Relaxed structures from a DFT study of the aqueous cleavage of the Si-N bond of SiH2(NH2)-NHSiH3 (a cluster model of hydrogen-rich nitride or polysilazane) by HF2⁻; 3 further explicit waters

They can include metastable forms and fragments. Learned potentials proposed many of the starting structures.

The reactants' complex (2 F, 15 H, 2 N, 3 O and 2 Si atoms, charge -1, singlet), relaxed in B3LYP-D4 in a continuum of water:
24
pbc="F F F"
N -1.599 0.867 -0.198
Si -1.535 -0.931 0.058
N 0.007 -1.352 0.635
Si 1.379 -1.992 -0.207
F -0.587 1.999 1.96
F 0.293 1.53 -1.888
O 1.548 2.286 0.349
O 0.271 -0.231 -3.784
O 0.222 -0.042 3.317
H 1.149 2.014 -0.514
H -2.529 1.213 -0.464
H -1.796 -1.545 -1.257
H -2.606 -1.195 1.039
H 0.186 -1.05 1.608
H 0.93 -2.384 -1.565
H 1.921 -3.182 0.498
H 2.478 -1.001 -0.325
H -0.899 1.167 -0.948
H -1.295 1.373 0.69
H 0.798 2.214 0.987
H 0.295 -1.096 -3.349
H 0.294 0.431 -3.036
H 1.145 0.121 3.562
H -0.069 0.786 2.835

The products' complex (2 F, 15 H, 2 N, 3 O and 2 Si atoms, charge -1, singlet), relaxed in B3LYP-D4 in a continuum of water:
24
pbc="F F F"
N 1.789 -1.947 -0.525
Si 2.264 0.033 -0.762
N -2.524 1.238 0.271
Si -1.379 2.548 0.345
F 2.795 1.664 -0.915
F -0.631 -2.479 0.762
O -1.437 -0.975 -1.179
O -0.301 -0.631 2.538
O 0.91 0.29 -1.692
H 1.736 -2.433 -1.426
H 0.9 -2.147 -0.02
H 2.175 0.126 0.719
H 3.494 -0.472 -1.424
H -2.717 0.768 1.158
H -0.127 2.032 0.943
H -1.832 3.714 1.155
H -1.138 3.019 -1.04
H -3.419 1.453 -0.175
H -1.187 -1.595 -0.436
H -1.85 -0.203 -0.716
H -0.431 -1.349 1.853
H 0.278 0.014 2.104
H 2.536 -2.409 0.002
H 0.097 -0.259 -1.541

An intermediate (2 F, 15 H, 2 N, 3 O and 2 Si atoms, charge -1, singlet), relaxed in B3LYP-D4 in a continuum of water:
24
pbc="F F F"
N 0.455 0.961 1.326
Si -0.591 -0.718 1.766
N 0.012 -1.474 0.313
Si -0.128 -3.153 -0.085
F 0.083 1.914 -1.328
F -1.505 -2.136 2.182
O 1.967 0.112 -1.6
O 0.353 4.437 -0.76
O -1.748 0.049 -1.664
H -0.334 4.634 -0.107
H 1.469 0.811 1.362
H 0.178 -0.766 3.038
H -1.809 0.132 1.724
H 0.247 1.362 0.392
H -1.524 -3.559 -0.385
H 0.391 -4.071 0.964
H 0.683 -3.369 -1.314
H 0.23 3.473 -0.976
H 1.796 -0.367 -2.424
H 1.268 0.818 -1.565
H 0.249 1.686 2.019
H 0.726 -0.979 -0.229
H -1.352 -0.606 -1.058
H -1.116 0.808 -1.592

An intermediate (2 F, 15 H, 2 N, 3 O and 2 Si atoms, charge -1, singlet), relaxed in B3LYP-D4 in a continuum of water:
24
pbc="F F F"
N -3.129 -0.869 0.195
Si -1.344 0.083 0.69
N 0.252 0.914 1.111
Si 0.867 2.159 0.09
F -0.553 -1.321 -0.119
F -2.374 1.318 1.393
O 2.265 -0.979 1.264
O 0.522 -1.083 -2.527
O 3.095 -1.331 -1.379
H -2.953 -1.798 -0.195
H -3.733 -0.991 1.012
H -1.393 -0.723 1.968
H -1.443 0.741 -0.674
H 0.286 1.168 2.102
H 2.105 2.737 0.688
H 1.222 1.608 -1.243
H -0.058 3.306 -0.155
H 0.075 -1.137 -1.647
H 2.937 -0.546 1.81
H 1.516 -0.306 1.197
H -3.666 -0.345 -0.501
H 0.418 -0.157 -2.793
H 2.239 -1.243 -1.854
H 2.848 -1.206 -0.434

An intermediate (2 F, 15 H, 2 N, 3 O and 2 Si atoms, charge -1, singlet), relaxed in B3LYP-D4 in a continuum of water:
24
pbc="F F F"
N -0.161 1.254 0.977
Si 0.578 -0.425 1.791
N 0.974 -1.069 -0.115
Si 2.617 -0.708 -0.684
F 0.202 0.197 3.352
F 1.22 -1.904 2.401
O -0.848 0.398 -1.671
O -2.564 2.38 -1.554
O -2.527 -1.297 -0.553
H -1.909 1.608 -1.622
H -1.037 1.512 1.439
H 1.937 0.225 1.788
H -0.791 -1.029 1.621
H 0.473 2.05 1.08
H 2.762 0.762 -0.734
H 2.805 -1.269 -2.045
H 3.601 -1.314 0.237
H -3.431 1.96 -1.458
H -0.573 0.281 -2.591
H -2.097 -1.383 0.315
H -0.372 1.147 -0.033
H 0.272 -0.625 -0.765
H 0.779 -2.075 -0.125
H -1.909 -0.674 -1.05
